Relaxed point defects in CuInSeS (I212121)

Each is one defect in a periodic cell, named by the atoms that it adds and removes. Nearby atoms may have rearranged, and its site needn't be the most stable one. Unless it was free, the lattice is the bulk crystal's, which may come from another functional.

S in place of one In atom (Cu12In11S13Se12, charge +1), loosely relaxed in r2SCAN:
48
Lattice="-2.8268 -8.4944 -5.7057 2.8268 -8.4944 5.7057 -11.3071 0 0" pbc="T T T"
In -11.304 -9.896 -4.285
In -5.675 -9.89 -4.282
Cu -8.5 -7.075 -4.081
Cu -2.808 -7.065 -4.129
S -4.105 -11.293 -2.87
S -7.192 -8.496 -2.852
S -1.534 -8.495 -2.866
S -4.099 -5.675 -2.856
S -9.79 -11.299 -2.846
S -9.826 -5.709 -2.789
Cu -8.47 -9.911 -1.594
Cu -2.824 -9.907 -1.591
Cu -8.473 -4.289 -1.623
Cu -2.814 -4.264 -1.588
In -11.32 -12.751 -1.466
In -5.547 -12.685 -1.385
In -5.595 -7.149 -1.433
In -11.401 -7.101 -1.347
Se -9.847 -14.377 -0.074
Se -7.053 -16.769 -0.033
Se -1.365 -16.792 -0.003
Se -4.229 -14.397 0.011
Se -7.073 -11.125 -0.001
Se -1.404 -11.148 0.004
Se -4.176 -8.754 -0.014
Se -9.894 -8.72 0.014
Se -7.054 -5.49 -0.023
Se -9.887 -3.083 0.004
Se -4.259 -3.017 -0.016
Se -1.566 -5.407 0.127
In -8.456 -12.795 1.447
In -2.829 -12.752 1.472
Cu -5.604 -9.884 1.506
In -8.486 -7.084 1.452
Cu -5.739 -4.181 1.531
Cu 0.043 -9.976 1.627
Cu -0.01 -4.265 1.579
S -3.07 -6.682 1.665
S -6.929 -8.525 2.814
S -4.392 -5.516 2.797
S 1.332 -11.392 2.861
S -4.38 -11.337 2.852
S -1.18 -8.591 2.855
S 1.279 -5.684 2.863
Cu -5.59 -7.062 4.021
Cu 0.004 -7.186 4.092
In -8.458 -9.939 4.246
In -2.791 -9.872 4.177

Se in place of one Cu atom (Cu11In12S12Se13, charge +1), relaxed in r2SCAN:
48
Lattice="-2.8268 -8.4944 -5.7057 2.8268 -8.4944 5.7057 -11.3071 0 0" pbc="T T T"
In -11.247 -10.018 -4.354
In -5.619 -9.85 -4.286
Cu -8.472 -7.079 -4.121
Se -2.39 -6.613 -3.689
S -4.132 -11.32 -2.874
S -7.208 -8.497 -2.868
S -9.744 -5.67 -2.865
S -9.782 -11.347 -2.82
S -1.369 -8.686 -2.709
S -4.261 -5.383 -2.626
Cu -2.827 -9.996 -1.559
Cu -8.483 -9.91 -1.604
Cu -8.483 -4.253 -1.6
In -11.41 -12.752 -1.519
In -5.672 -12.748 -1.495
In -5.731 -7.116 -1.424
In -11.246 -7.026 -1.394
Cu -2.841 -4.031 -1.437
Se -9.752 -14.346 -0.168
Se -4.265 -14.393 -0.051
Se -7.052 -16.797 -0.005
Se -7.08 -11.139 -0.036
Se -1.403 -11.146 0.027
Se -9.872 -8.703 0.012
Se -4.26 -8.722 -0.033
Se -7.092 -5.45 0.007
Se -1.445 -5.433 -0.004
Se -9.932 -3.071 -0.035
Se -4.315 -2.968 0.102
In -2.946 -12.716 1.389
In -2.853 -7.09 1.409
In -8.448 -12.732 1.483
Cu -5.672 -9.965 1.546
In -8.48 -7.09 1.466
Cu 0.019 -9.904 1.585
Cu -5.719 -4.271 1.615
Cu -0.034 -4.251 1.586
S 1.273 -11.342 2.819
S -6.946 -8.549 2.81
S -1.323 -8.509 2.789
S -4.39 -5.676 2.819
S 1.232 -5.692 2.818
S -4.398 -11.317 2.852
Cu -5.568 -7.208 3.995
Cu -0.034 -7.144 4.05
In -8.512 -9.933 4.218
In -2.812 -9.918 4.215
Se 1.378 -8.317 5.585

Se in place of one In atom (Cu12In11S12Se13, charge +1), loosely relaxed in r2SCAN:
48
Lattice="-2.8268 -8.4944 -5.7057 2.8268 -8.4944 5.7057 -11.3071 0 0" pbc="T T T"
In -11.316 -9.905 -4.274
In -5.664 -9.882 -4.268
Cu -8.484 -7.086 -4.11
Cu -2.827 -7.076 -4.109
S -4.119 -11.295 -2.858
S -1.543 -8.494 -2.857
S -4.116 -5.667 -2.854
S -9.791 -11.293 -2.845
S -7.192 -8.487 -2.845
S -9.781 -5.682 -2.834
Cu -8.47 -9.912 -1.593
Cu -2.851 -9.889 -1.577
Cu -8.474 -4.274 -1.606
Cu -2.815 -4.263 -1.588
In -11.311 -12.745 -1.46
In -5.634 -12.728 -1.454
In -11.315 -7.11 -1.437
In -5.635 -7.094 -1.441
Se -7.063 -16.782 -0.021
Se -1.394 -16.774 -0.01
Se -9.884 -14.357 -0.009
Se -4.246 -14.39 -0.031
Se -7.044 -11.1 -0.003
Se -1.422 -11.141 -0.005
Se -9.883 -8.711 0.007
Se -4.195 -8.707 0.044
Se -7.066 -5.469 -0.005
Se -1.454 -5.43 0.03
Se -9.898 -3.06 -0.003
Se -4.243 -3.013 -0.007
In -8.445 -12.754 1.439
In -2.842 -12.766 1.443
In -8.484 -7.079 1.458
Cu 0.042 -9.988 1.584
Cu -5.627 -9.901 1.578
Se -2.842 -6.952 1.587
Cu -5.711 -4.189 1.565
Cu -0.014 -4.247 1.581
S -1.185 -8.594 2.833
S -6.939 -8.498 2.849
S 1.322 -11.372 2.866
S -4.365 -11.347 2.855
S 1.284 -5.666 2.853
S -4.479 -5.557 2.857
Cu 0 -7.154 4.073
Cu -5.64 -7.05 4.097
In -2.821 -9.905 4.22
In -8.47 -9.916 4.255

Cu in place of one S atom (Cu13In12S11Se12, charge +1), loosely relaxed in r2SCAN:
48
Lattice="-2.8268 -8.4944 -5.7057 2.8268 -8.4944 5.7057 -11.3071 0 0" pbc="T T T"
Cu -3.038 -6.762 -4.348
In -5.662 -9.903 -4.243
In -11.423 -9.764 -4.078
Cu -8.478 -7.058 -4.1
S -4.088 -11.391 -2.928
S -9.762 -11.292 -2.889
Cu -2.016 -8.476 -2.859
S -7.186 -8.49 -2.849
S -9.772 -5.662 -2.834
S -4.085 -5.609 -2.778
Cu -8.489 -9.906 -1.595
In -11.408 -7.214 -1.632
Cu -8.467 -4.251 -1.589
In -11.257 -12.737 -1.508
In -5.674 -7.074 -1.454
Cu -2.783 -4.18 -1.535
In -5.64 -12.766 -1.439
Cu -3.023 -10.204 -1.389
Se -1.366 -5.483 -0.063
Se -1.359 -16.823 0.005
Se -9.816 -14.351 -0.039
Se -4.213 -14.373 0.016
Se -7.033 -11.103 -0.02
Se -1.342 -11.124 0.013
Se -9.915 -8.687 -0.033
Se -4.188 -8.665 -0.024
Se -7.051 -5.45 0.008
Se -9.813 -3.023 0.048
Se -4.235 -3.023 0.014
Se -7.081 -16.783 0.052
In -8.491 -7.096 1.419
In -8.437 -12.715 1.463
In -2.811 -12.735 1.45
In -2.754 -7.045 1.466
Cu 0.05 -4.316 1.522
Cu -5.621 -9.915 1.581
Cu 0.041 -9.856 1.622
Cu -5.647 -4.245 1.598
S -4.353 -11.333 2.846
S -6.915 -8.493 2.819
S -4.344 -5.656 2.836
S 1.321 -11.297 2.855
S -1.291 -8.504 2.893
S 1.311 -5.688 2.865
Cu -5.571 -7.145 4.073
Cu 0.017 -7.09 4.119
In -8.386 -9.95 4.243
In -2.86 -9.909 4.292

Cu in place of one S atom (Cu13In12S11Se12, charge -1), relaxed in r2SCAN:
48
Lattice="-2.8268 -8.4944 -5.7057 2.8268 -8.4944 5.7057 -11.3071 0 0" pbc="T T T"
Se -10 -8.409 -5.61
In -5.64 -9.922 -4.25
Cu -3.037 -6.757 -4.345
Cu -8.513 -7.159 -4.171
In -11.735 -9.962 -4.064
S -9.758 -11.315 -2.925
S -7.181 -8.51 -2.86
S -9.722 -5.716 -2.887
S -4.092 -11.334 -2.845
Cu -1.979 -8.433 -2.828
S -4.09 -5.605 -2.775
Cu -8.344 -4.365 -1.71
Cu -8.546 -9.898 -1.604
In -11.658 -6.99 -1.614
In -11.192 -12.728 -1.501
In -5.649 -7.107 -1.46
Cu -2.718 -4.222 -1.539
In -5.651 -12.753 -1.443
Cu -2.938 -10.174 -1.359
Se -9.816 -3.192 -0.182
Se -9.969 -8.579 -0.095
Se -1.354 -16.825 -0.014
Se -4.226 -14.383 0.01
Se -9.808 -14.348 -0.013
Se -7.066 -11.089 -0.026
Se -1.307 -11.149 0.036
Se -4.166 -8.663 0.004
Se -7.003 -5.473 0.005
Se -4.228 -3.006 -0.023
Se -1.384 -5.287 0.188
In -2.804 -12.745 1.447
In -8.508 -7.099 1.393
In -8.388 -12.748 1.497
In -2.752 -7.009 1.475
Cu -5.643 -9.904 1.573
Cu 0.101 -9.809 1.587
Cu -5.589 -4.245 1.599
Cu 0.17 -4.159 1.635
S -4.328 -11.313 2.807
S 1.32 -11.307 2.82
S -6.927 -8.475 2.826
S -1.286 -8.503 2.879
S -4.361 -5.683 2.89
S 1.344 -5.664 2.889
Cu -5.566 -7.178 4.126
Cu 0.022 -7.084 4.11
In -8.383 -9.974 4.233
In -2.886 -9.871 4.301

Cu in place of one S atom (Cu13In12S11Se12, charge -3), loosely relaxed in r2SCAN:
48
Lattice="-2.8268 -8.4944 -5.7057 2.8268 -8.4944 5.7057 -11.3071 0 0" pbc="T T T"
Cu -8.474 -7.019 -4.268
In -11.163 -9.893 -4.036
Cu -2.892 -6.927 -4.03
In -5.619 -10.198 -3.934
S -3.247 -10.706 -3.144
Cu -1.919 -8.946 -3.021
S -9.535 -11.546 -2.883
S -7.242 -8.465 -2.927
S -9.875 -5.784 -2.912
S -4.231 -5.594 -2.799
In -5.828 -12.388 -1.915
In -11.951 -7.099 -1.928
Cu -8.496 -4.415 -1.728
Cu -8.576 -9.856 -1.626
Cu -2.769 -4.3 -1.554
In -11.201 -12.803 -1.531
In -5.689 -7.156 -1.485
Cu -3.036 -10.144 -1.044
Se -4.409 -14.173 -0.214
Se -10.128 -8.568 -0.243
Se -9.687 -3.048 -0.168
Se -7.184 -11.031 0.049
Se -7.122 -5.563 -0.037
Se -4.218 -3.052 -0.04
Se -1.517 -16.808 0.117
Se -9.888 -14.41 0.055
Se -1.274 -11.234 0.079
Se -1.343 -5.37 0.128
Se -4.334 -8.673 0.164
In -8.65 -7.195 1.336
In -2.935 -12.804 1.353
In -8.445 -12.718 1.472
Cu 0.157 -9.848 1.547
In -2.747 -7.041 1.493
Cu -5.537 -4.455 1.451
Cu 0.251 -4.148 1.541
Cu -5.795 -9.952 1.715
S -4.383 -11.372 2.806
S -1.213 -8.524 2.829
S -4.448 -5.883 2.845
S 1.288 -11.327 2.887
S -7.123 -8.506 2.879
S 1.304 -5.699 2.865
Cu -5.715 -7.235 4.14
In -2.786 -9.966 4.186
Cu -0.022 -7.075 4.199
In -8.526 -9.942 4.411
Se -4.161 -8.374 5.607

Cu in place of one S atom (Cu13In12S11Se12, charge -2, atomic moments summing to 0.7 μB), loosely relaxed in r2SCAN:
48
Lattice="-2.8268 -8.4944 -5.7057 2.8268 -8.4944 5.7057 -11.3071 0 0" pbc="T T T"
Cu -3.166 -6.901 -4.4
In -11.326 -9.853 -4.226
Cu -8.457 -7.068 -4.226
In -5.603 -10.277 -3.877
S -3.149 -10.629 -3.166
Cu -1.953 -8.757 -2.995
S -9.704 -11.393 -2.918
S -7.208 -8.501 -2.904
S -9.844 -5.808 -2.878
S -4.153 -5.684 -2.81
In -5.742 -12.402 -1.815
Cu -8.428 -4.439 -1.754
In -11.749 -7.207 -1.696
Cu -8.55 -9.877 -1.621
In -11.237 -12.769 -1.524
In -5.69 -7.164 -1.462
Cu -2.784 -4.326 -1.533
Cu -3.007 -10.064 -1.058
Se -4.374 -14.208 -0.178
Se -9.689 -3.066 -0.236
Se -6.99 -16.84 -0.093
Se -10.035 -8.64 -0.114
Se -1.627 -16.915 0.019
Se -9.893 -14.416 0.003
Se -7.2 -11.106 0.047
Se -7.085 -5.531 -0.017
Se -4.222 -3.069 -0.021
Se -1.295 -11.223 0.092
Se -1.331 -5.373 0.134
Se -4.336 -8.661 0.194
In -2.879 -12.834 1.383
In -8.581 -7.149 1.381
In -8.46 -12.787 1.5
In -2.788 -6.994 1.523
Cu -5.609 -4.333 1.534
Cu 0.272 -4.104 1.508
Cu 0.106 -9.893 1.608
Cu -5.8 -10.007 1.683
S -4.344 -11.387 2.795
S -1.261 -8.518 2.821
S 1.299 -5.67 2.847
S 1.277 -11.377 2.887
S -7.076 -8.524 2.872
S -4.458 -5.765 2.879
Cu -5.683 -7.217 4.108
Cu -0.034 -7.063 4.131
In -2.777 -9.98 4.208
In -8.535 -9.957 4.343

Cu in place of one Se atom (Cu13In12S12Se11, charge +1), relaxed in r2SCAN:
48
Lattice="-2.8268 -8.4944 -5.7057 2.8268 -8.4944 5.7057 -11.3071 0 0" pbc="T T T"
In -5.626 -9.838 -4.262
In -11.309 -9.986 -4.198
Cu -8.491 -7.008 -4.065
Cu -2.959 -7.197 -3.965
S -4.123 -11.284 -2.854
S -7.194 -8.463 -2.862
S -9.828 -5.605 -2.884
S -9.742 -11.345 -2.799
S -1.5 -8.464 -2.84
S -4.102 -5.618 -2.838
Cu -8.433 -9.903 -1.589
Cu -2.788 -9.912 -1.589
Cu -8.48 -4.233 -1.647
Cu -2.81 -4.198 -1.564
In -5.657 -12.696 -1.436
In -5.647 -7.076 -1.445
In -11.273 -7.026 -1.422
In -11.092 -12.921 -1.283
Se -1.325 -16.718 -0.067
Cu -9.893 -14.856 -0.005
Se -4.237 -14.34 -0.002
Se -7.134 -11.162 0.045
Se -1.339 -11.16 -0.048
Se -9.891 -8.686 -0.002
Se -4.24 -8.723 -0.001
Se -7.061 -5.424 -0.036
Se -1.416 -5.43 0.029
Se -9.889 -3.048 -0.005
Se -4.237 -2.949 -0.004
Se -7.147 -16.717 0.063
In -8.693 -12.923 1.274
In -2.816 -12.696 1.429
In -2.829 -7.078 1.442
In -8.508 -7.024 1.417
Cu -5.688 -9.912 1.588
Cu -0.041 -9.9 1.587
Cu -5.666 -4.192 1.556
Cu 0.003 -4.232 1.63
S -4.349 -11.284 2.848
S 1.266 -11.348 2.795
S -6.974 -8.463 2.835
S -4.375 -5.615 2.83
S -1.279 -8.459 2.859
S 1.351 -5.602 2.874
Cu -5.514 -7.195 3.961
Cu 0.021 -7.006 4.062
In -8.472 -9.988 4.19
In -2.849 -9.836 4.256

Cu in place of one Se atom (Cu13In12S12Se11, charge -1), relaxed in r2SCAN:
48
Lattice="-2.8268 -8.4944 -5.7057 2.8268 -8.4944 5.7057 -11.3071 0 0" pbc="T T T"
In -5.508 -9.696 -4.283
In -11.347 -9.901 -4.236
Cu -8.523 -7.062 -4.091
Cu -2.737 -7.003 -3.717
S -9.746 -11.256 -2.917
S -7.198 -8.483 -2.854
S -4.163 -11.279 -2.838
S -9.763 -5.65 -2.805
S -4.182 -5.602 -2.758
S -1.513 -8.566 -2.692
In -11.007 -13.096 -1.587
Cu -8.402 -9.973 -1.572
Cu -8.469 -4.226 -1.593
Cu -2.875 -4.126 -1.565
Cu -2.775 -10.064 -1.486
In -5.731 -12.696 -1.425
In -11.232 -7.062 -1.407
In -5.691 -7.1 -1.4
Se -1.114 -16.528 -0.06
Cu -10.257 -14.992 -0.141
Se -1.245 -11.307 -0.081
Se -1.488 -5.459 -0.054
Se -7.215 -16.664 -0.039
Se -4.256 -14.358 -0.022
Se -4.276 -8.782 0.008
Se -9.88 -8.735 0.005
Se -7.052 -5.416 0.015
Se -9.933 -2.992 -0.029
Se -4.194 -2.828 0.011
Se -7.318 -11.39 0.093
In -8.99 -13.355 1.427
In -2.802 -12.717 1.391
In -2.84 -7.107 1.42
In -8.559 -7.026 1.423
Cu -5.802 -10.08 1.49
Cu -0.138 -4.172 1.517
Cu -5.614 -4.124 1.515
Cu -0.069 -9.955 1.579
S -6.957 -8.503 2.712
S 1.176 -5.594 2.687
S -4.372 -11.314 2.817
S 1.264 -11.323 2.825
S -1.283 -8.474 2.847
S -4.372 -5.612 2.77
Cu -5.657 -7.089 3.896
In -8.48 -9.923 4.124
Cu 0.044 -7.012 4.06
In -2.896 -9.827 4.229

Cu in place of one In atom (Cu13In11S12Se12, charge -2), loosely relaxed in r2SCAN:
48
Lattice="-2.8268 -8.4944 -5.7057 2.8268 -8.4944 5.7057 -11.3071 0 0" pbc="T T T"
In -11.296 -9.892 -4.253
In -5.656 -9.929 -4.245
Cu -8.482 -7.083 -4.11
Cu -2.833 -7.087 -4.113
S -9.762 -11.329 -2.858
S -4.11 -11.319 -2.836
S -7.166 -8.478 -2.845
S -1.531 -8.494 -2.846
S -9.783 -5.671 -2.843
S -4.115 -5.655 -2.85
Cu -8.463 -9.914 -1.593
Cu -8.472 -4.25 -1.6
In -11.308 -12.753 -1.463
In -5.708 -12.816 -1.542
Cu -2.885 -9.85 -1.542
Cu -2.776 -4.302 -1.538
In -5.551 -7.152 -1.376
In -11.389 -7.008 -1.371
Se -7.062 -16.784 -0.016
Se -1.429 -16.783 -0.02
Se -9.875 -14.366 -0.011
Se -4.238 -14.361 -0.018
Se -7.031 -11.128 -0.007
Se -1.414 -11.13 -0.012
Se -9.905 -8.695 -0.014
Se -7.056 -5.475 -0.017
Se -9.901 -3.042 0.014
Se -4.262 -3.019 -0.012
Se -4.112 -8.59 0.124
Se -1.548 -5.57 0.114
In -8.478 -7.092 1.437
In -8.466 -12.733 1.45
In -2.846 -12.746 1.46
Cu -5.595 -9.859 1.549
Cu -0.042 -9.887 1.636
Cu -2.84 -7.092 1.575
Cu -5.643 -4.299 1.626
Cu -0.095 -4.304 1.555
S -1.364 -8.404 2.741
S -4.284 -5.734 2.747
S 1.29 -5.657 2.827
S -4.356 -11.301 2.862
S 1.277 -11.331 2.852
S -6.938 -8.493 2.852
Cu -0.028 -7.107 4.037
Cu -5.593 -7.043 4.05
In -8.478 -9.918 4.243
In -2.742 -9.827 4.171

Cu in place of one In atom (Cu13In11S12Se12, charge -1, atomic moments summing to 0.9 μB), loosely relaxed in r2SCAN:
48
Lattice="-2.8268 -8.4944 -5.7057 2.8268 -8.4944 5.7057 -11.3071 0 0" pbc="T T T"
In -11.308 -9.907 -4.253
In -5.649 -9.914 -4.246
Cu -8.489 -7.085 -4.11
Cu -2.829 -7.082 -4.115
S -9.76 -11.33 -2.862
S -4.106 -11.318 -2.839
S -7.167 -8.477 -2.839
S -1.547 -8.502 -2.845
S -9.793 -5.686 -2.825
S -4.107 -5.652 -2.846
Cu -8.465 -9.916 -1.594
Cu -8.475 -4.256 -1.599
In -11.308 -12.75 -1.46
In -5.69 -12.804 -1.524
Cu -2.886 -9.86 -1.532
Cu -2.767 -4.292 -1.528
In -5.556 -7.139 -1.385
In -11.403 -7.035 -1.366
Se -7.073 -16.788 -0.015
Se -1.42 -16.776 -0.024
Se -9.867 -14.373 -0.022
Se -4.24 -14.372 -0.013
Se -7.034 -11.127 -0.004
Se -1.413 -11.131 -0.002
Se -9.908 -8.705 -0.005
Se -7.044 -5.467 -0.014
Se -9.913 -3.058 0.005
Se -4.253 -2.997 -0.019
Se -4.102 -8.583 0.121
Se -1.565 -5.564 0.128
In -8.474 -7.082 1.428
In -2.841 -12.757 1.456
In -8.467 -12.743 1.455
Cu -5.582 -9.874 1.538
Cu -0.083 -4.302 1.545
Cu -0.044 -9.878 1.643
Cu -2.854 -7.074 1.573
Cu -5.614 -4.268 1.611
S -1.372 -8.401 2.747
S -4.285 -5.714 2.746
S -6.924 -8.497 2.832
S 1.291 -5.66 2.83
S -4.362 -11.315 2.858
S 1.271 -11.335 2.855
Cu -0.031 -7.108 4.035
Cu -5.594 -7.048 4.038
In -8.477 -9.914 4.24
In -2.764 -9.834 4.174

In in place of one S atom (Cu12In13S11Se12, charge +1), relaxed in r2SCAN:
48
Lattice="-2.8268 -8.4944 -5.7057 2.8268 -8.4944 5.7057 -11.3071 0 0" pbc="T T T"
In -5.725 -9.966 -4.261
Cu -8.458 -7.008 -4.075
In -11.101 -9.642 -3.963
S -4.205 -11.53 -2.96
S -9.646 -11.399 -2.864
S -7.214 -8.514 -2.868
In -2.524 -8.524 -2.944
S -9.66 -5.548 -2.809
S -4.195 -5.546 -2.845
In -11.075 -7.398 -1.796
Cu -8.457 -9.941 -1.576
Cu -2.743 -4.297 -1.561
In -5.733 -12.879 -1.462
In -11.267 -12.758 -1.527
In -5.735 -7.054 -1.486
Cu -8.497 -4.104 -1.46
Cu -3.266 -10.376 -1.286
Se -1.268 -5.681 -0.244
Se -1.37 -11.095 -0.052
Se -6.958 -16.738 -0.028
Se -9.83 -14.381 -0.031
Se -4.198 -14.377 -0.014
Se -7.047 -11.184 -0.023
Se -9.819 -8.759 0.048
Se -4.365 -8.703 0.028
Se -7.092 -5.451 0.008
Se -4.217 -3.099 -0.048
Se -9.793 -2.868 0.21
Cu -0.422 -15.12 1.158
In -2.733 -7.112 1.34
In -2.901 -12.65 1.403
Cu 0.005 -4.376 1.405
In -8.449 -12.753 1.496
In -8.471 -7.106 1.458
Cu -5.608 -4.319 1.547
Cu -5.735 -9.983 1.64
Cu 0.05 -9.936 1.609
S -1.266 -8.519 2.8
S -4.339 -5.765 2.752
S 1.294 -5.666 2.817
S -4.37 -11.291 2.886
S 1.321 -11.341 2.876
S -6.945 -8.514 2.872
Cu -0.026 -7.062 4.019
Cu -5.573 -7.161 4.07
In -2.778 -9.91 4.242
In -8.409 -9.967 4.283
Se 1.311 -8.352 5.607

In in place of one S atom (Cu12In13S11Se12, charge +3), relaxed in r2SCAN:
48
Lattice="-2.8268 -8.4944 -5.7057 2.8268 -8.4944 5.7057 -11.3071 0 0" pbc="T T T"
Cu -3.201 -6.706 -4.465
In -11.233 -9.971 -4.256
In -5.714 -9.959 -4.259
Cu -8.448 -7.071 -4.153
S -4.155 -11.453 -2.934
S -9.7 -11.365 -2.865
S -7.214 -8.515 -2.879
In -2.132 -8.459 -2.856
S -9.705 -5.622 -2.915
S -4.143 -5.594 -2.806
Cu -8.471 -9.93 -1.598
Cu -8.459 -4.251 -1.6
Cu -2.816 -4.201 -1.565
In -11.287 -12.764 -1.517
In -5.735 -7.077 -1.491
In -5.703 -12.834 -1.443
In -11.154 -6.992 -1.437
Cu -3.162 -10.293 -1.333
Se -1.411 -16.885 -0.034
Se -7.054 -16.79 0.01
Se -9.861 -14.384 -0.04
Se -4.204 -14.394 -0.024
Se -7.054 -11.143 -0.035
Se -1.368 -11.12 -0.028
Se -9.879 -8.723 -0.026
Se -4.262 -8.668 -0.028
Se -7.08 -5.466 0.002
Se -1.42 -5.462 -0.049
Se -9.864 -3.092 0.004
Se -4.271 -3.065 -0.016
In -8.489 -12.724 1.43
In -2.859 -12.717 1.406
In -8.46 -7.125 1.452
In -2.779 -7.092 1.464
Cu 0.029 -4.339 1.526
Cu -5.657 -9.948 1.559
Cu 0.047 -9.89 1.582
Cu -5.642 -4.301 1.577
S -4.379 -11.329 2.829
S 1.288 -11.329 2.838
S -6.908 -8.538 2.829
S -1.269 -8.527 2.844
S -4.384 -5.719 2.826
S 1.305 -5.714 2.844
Cu -5.603 -7.163 4.088
Cu 0.009 -7.112 4.08
In -8.411 -9.984 4.207
In -2.832 -9.924 4.235

In in place of one S atom (Cu12In13S11Se12, charge -1), loosely relaxed in r2SCAN:
48
Lattice="-2.8268 -8.4944 -5.7057 2.8268 -8.4944 5.7057 -11.3071 0 0" pbc="T T T"
Cu -3.253 -6.704 -4.463
In -5.633 -9.929 -4.236
Cu -8.433 -7.089 -4.137
In -11.361 -9.869 -4.033
S -9.612 -11.408 -2.876
S -7.162 -8.507 -2.854
In -2.221 -8.478 -2.856
S -9.646 -5.652 -2.867
S -4.193 -5.472 -2.861
S -4.167 -11.432 -2.834
Cu -8.464 -9.917 -1.587
In -11.376 -7.141 -1.62
Cu -8.377 -4.279 -1.614
Cu -2.722 -4.251 -1.572
In -11.192 -12.73 -1.497
In -5.632 -7.055 -1.517
In -5.714 -12.832 -1.431
Cu -3.275 -10.233 -1.191
Se -1.341 -11.058 -0.065
Se -9.77 -3.084 -0.066
Se -7.004 -16.827 0.039
Se -9.85 -14.384 0.034
Se -4.178 -14.366 -0.014
Se -7.059 -11.139 0.013
Se -9.835 -8.649 -0.009
Se -7.008 -5.473 -0.001
Se -4.19 -3.031 -0.027
Se -4.363 -8.629 0.137
Se -1.325 -5.373 0.059
In -2.88 -12.604 1.379
In -8.458 -7.083 1.448
In -2.725 -7.032 1.409
In -8.408 -12.779 1.523
Cu 0.102 -9.887 1.56
Cu -5.545 -4.317 1.551
Cu 0.117 -4.173 1.571
Cu -5.758 -9.923 1.685
S 1.337 -11.323 2.836
S -1.253 -8.514 2.795
S -4.355 -11.263 2.852
S -6.959 -8.46 2.922
S -4.35 -5.751 2.854
S 1.345 -5.621 2.853
Cu -0.003 -7.05 4.007
Cu -5.571 -7.156 4.172
In -8.4 -9.984 4.287
In -2.792 -9.874 4.261
Se 1.336 -8.34 5.577

In in place of one S atom (Cu12In13S11Se12, charge +2, atomic moments summing to 0.7 μB), relaxed in r2SCAN:
48
Lattice="-2.8268 -8.4944 -5.7057 2.8268 -8.4944 5.7057 -11.3071 0 0" pbc="T T T"
Cu -3.204 -6.736 -4.456
In -11.33 -10.054 -4.309
In -5.702 -9.96 -4.261
Cu -8.476 -7.105 -4.157
S -9.71 -11.352 -2.881
S -4.146 -11.416 -2.891
S -7.204 -8.519 -2.882
In -2.001 -8.496 -2.885
S -9.724 -5.671 -2.909
S -4.129 -5.605 -2.802
Cu -8.408 -4.325 -1.654
Cu -8.477 -9.924 -1.601
Cu -2.795 -4.215 -1.568
In -11.265 -12.755 -1.519
In -5.716 -7.089 -1.493
In -5.7 -12.821 -1.435
In -11.324 -6.961 -1.44
Cu -3.147 -10.253 -1.304
Se -1.414 -16.886 -0.053
Se -9.899 -8.676 -0.06
Se -9.864 -3.177 -0.111
Se -7.081 -16.83 0.02
Se -9.865 -14.388 -0.029
Se -4.216 -14.404 -0.013
Se -7.069 -11.137 -0.025
Se -1.361 -11.125 -0.022
Se -4.251 -8.651 0.001
Se -7.049 -5.475 0.006
Se -4.269 -3.059 -0.022
Se -1.423 -5.363 0.063
In -2.847 -12.729 1.415
In -8.479 -7.116 1.43
In -8.471 -12.749 1.453
In -2.773 -7.053 1.476
Cu -5.66 -9.942 1.562
Cu 0.059 -9.861 1.556
Cu -5.626 -4.294 1.588
Cu 0.076 -4.256 1.582
S -4.37 -11.334 2.816
S 1.275 -11.327 2.813
S -6.919 -8.522 2.822
S -1.272 -8.52 2.842
S -4.391 -5.715 2.858
S 1.313 -5.694 2.853
Cu -5.609 -7.174 4.105
Cu 0.006 -7.098 4.075
In -8.415 -9.994 4.188
In -2.838 -9.918 4.236

In in place of one Se atom (Cu12In13S12Se11, charge +1), loosely relaxed in r2SCAN:
48
Lattice="-2.8268 -8.4944 -5.7057 2.8268 -8.4944 5.7057 -11.3071 0 0" pbc="T T T"
In -5.663 -9.865 -4.254
In -11.331 -9.94 -4.245
Cu -8.491 -7.042 -4.088
Cu -3.014 -7.295 -3.888
S -9.78 -11.308 -2.878
S -4.154 -11.296 -2.856
S -7.222 -8.498 -2.856
S -4.144 -5.649 -2.857
S -1.508 -8.516 -2.791
S -9.637 -5.663 -2.694
In -11.348 -12.91 -1.643
Cu -8.477 -9.931 -1.604
Cu -2.815 -9.949 -1.566
Cu -2.877 -4.183 -1.625
Cu -8.379 -4.18 -1.526
In -5.689 -12.715 -1.436
In -11.259 -7.054 -1.408
In -5.687 -7.099 -1.441
Se -1.355 -11.189 -0.065
Se -1.506 -5.453 -0.073
Se -7.129 -16.721 0.021
Se -1.381 -16.705 -0.048
In -9.917 -14.703 -0.033
Se -4.264 -14.361 -0.017
Se -7.181 -11.199 0.027
Se -9.924 -8.744 -0.004
Se -4.267 -8.744 -0.01
Se -7.025 -5.447 0.034
Se -9.917 -3.024 -0.017
Se -4.253 -2.971 -0.017
In -2.835 -12.718 1.398
In -8.564 -7.054 1.378
In -2.836 -7.101 1.415
Cu -5.713 -9.972 1.533
Cu -0.152 -4.183 1.482
In -8.495 -12.926 1.605
Cu -0.076 -9.936 1.586
Cu -5.643 -4.185 1.581
S 1.118 -5.655 2.65
S -4.36 -11.299 2.825
S 1.258 -11.305 2.838
S -7.003 -8.522 2.757
S -1.3 -8.484 2.84
S -4.384 -5.652 2.826
Cu -5.485 -7.322 3.861
Cu -0.021 -7.022 4.059
In -8.499 -9.94 4.21
In -2.851 -9.87 4.224
